Crystal record: Ba3SnCl2 (Immm)

The starting structure is a guess, made by putting other elements into a structure that a learned potential had relaxed, and scaling its cell.

Method
r2SCAN: meta-GGA DFT (VASP), gave the structure
PBEsol: plane-wave DFT (GPAW), relaxed for itself
PET-OMat-S: machine-learned potential, relaxed for itself

Computing times, on virtual CPUs of a shared Intel Xeon server
Method | k-points | One run
r2SCAN (VASP) | 8×8×8 | not given
r2SCAN (GPAW) | 8×8×8 | 12 min on 8 CPUs
PBEsol (GPAW) | 8×8×8 | 6.4 min on 4 CPUs
MS-B86bl (VASP) | 8×8×8 | not given
HSE03 (VASP) | 5×5×5 | not given
PET-OMat-S | n/a | under 1 s on 1 CPU
One run is the wall time to compute the 6-atom cell from scratch, at fixed geometry with those k-points, plus any analysis of its bands, orbitals and charges, which differs between methods.

The density of states is a broadened average over interpolated bands, and can be 20% or more from the value at the Fermi level itself.

Structure
The crystal is orthorhombic (Immm). Its primitive cell in extended XYZ format, in Å:
6
Lattice="-4.9394 0 0 0 6.7518 0 2.4697 -3.3759 -6.9407" pbc="T T T"
Cl 0 3.376 -4.654
Cl -2.47 0 -2.287
Sn 0 3.376 0
Ba 0 0 0
Ba -2.47 3.376 -2.32
Ba 0 0 -4.621

Properties
Property | r2SCAN | PBEsol | PET-OMat-S
Formation energy (eV/atom) | −1.776 | −1.565 | −1.602
Volume per atom (Å³) | 38.58 | 36.24 | 39.48
Bulk modulus (GPa) | n/a | 23 | 18
Density of states at E_F (states/eV per atom) | 0.20 | 0.32 | n/a
Shear modulus (GPa) | n/a | 12 | 10
Debye temperature from elasticity (K) | n/a | 161 | 150
Highest phonon at Γ (cm⁻¹) | n/a | 132 | 120

It has no band gap in r2SCAN, and the states at the Fermi level are mainly Sn p and Ba d.

Stability
At 0 K, PBEsol finds no imaginary vibration at the zone centre.